BaMg2N2O8 (P-3)

BaMg2N2O8 was built from BaMg2P2O8 (P-3; itself a constructed crystal) by replacing P by N.

Method
Structure relaxed by HSE06 in the program VASP. Relaxed separately: r2SCAN (VASP) and the machine-learned potential MACE-MPA-0+D3(BJ).

Computing times, on virtual CPUs of a shared Intel Xeon server
Method | k-points | One run
HSE06 (VASP) | 3×3×2 | 5.2 min on 4 CPUs
r2SCAN (VASP) | 6×6×3 | 4 min on 1 CPU
rSCAN (VASP) | 6×6×3 | 3.4 min on 2 CPUs
HSE06+BSE (VASP) | 5×5×3 | 13 min on 16 CPUs
MACE-MPA-0+D3(BJ) | n/a | under 1 s on 1 CPU
One run is the wall time to compute the 13-atom cell from scratch, at fixed geometry with those k-points, plus any analysis of its bands, orbitals and charges, which differs between methods. Semilocal runs correct the energies, forces and stresses of HSE06 (VASP) for a coarse k-mesh, and a single run's time leaves them out. The time of a method with +BSE in its name includes its semilocal bands and screening, but not the run whose gap it borrows.

A machine-learned potential finds that this structure, once disturbed, distorts and gains at least 53 meV per atom. The HSE06 k-mesh is coarse, which can put its gap about 0.05 eV off.

Properties
Band gap (eV): HSE06 gives 6.57, r2SCAN gives 5.21
Formation energy (eV/atom): HSE06 gives −1.368, r2SCAN gives −1.441, MACE-MPA-0+D3(BJ) gives −1.492
Volume per atom (Å³): HSE06 gives 13.43, r2SCAN gives 13.43, MACE-MPA-0+D3(BJ) gives 13.94
Bulk modulus (GPa): MACE-MPA-0+D3(BJ) gives 55
Harmonic-mean electron mass (m_e): r2SCAN gives 0.597

In HSE06 the gap is direct; the valence edge is mainly O p; the conduction edge is mainly O s and Mg s. Excitons were added by the Bethe-Salpeter equation (HSE06+BSE, in VASP), on PBEsol bands moved rigidly to the gap of HSE06. In tests, such excitons' binding energies lay up to 35% above those of published calculations. The ions are held still. In a polar crystal their screening weakens the real binding, at times severalfold if it is well under 1 eV. The equation's k-mesh and limited bands can put its refractive index 5% off, or 10% near the absorption edge. HSE06's gap is often 1 to 3 eV too narrow in a wide-gap crystal, and about 1 eV in a thin film, which puts the excitons too low by as much, and an index up to 15% too high. In HSE06+BSE, the lowest direct exciton's binding energy is 1.05 eV and the mean refractive index at 589 nm is 1.69. The binding energy counts from the smallest direct gap, and that exciton is dark or weak.

Stability
At 0 K, PBEsol in the program VASP finds it unstable, with imaginary vibration at the zone centre (down to 137i cm⁻¹).

Structure
data_BaMg2N2O8
_symmetry_space_group_name_H-M 'P-3'
_symmetry_Int_Tables_number 147
_cell_length_a 4.971
_cell_length_b 4.971
_cell_length_c 8.157
_cell_angle_alpha 90
_cell_angle_beta 90
_cell_angle_gamma 120
loop_
_atom_site_label
_atom_site_fract_x
_atom_site_fract_y
_atom_site_fract_z
O1 0.6667 0.3333 0.4286
O2 0.5803 0.0432 0.2069
Mg1 0.3333 0.6667 0.3401
N1 0.6667 0.3333 0.2651
Ba1 0 0 0

Ba has 6 O at 2.77 Å; Mg has 4 O at 1.89 to 1.97 Å; N has 4 O at 1.33 to 1.37 Å.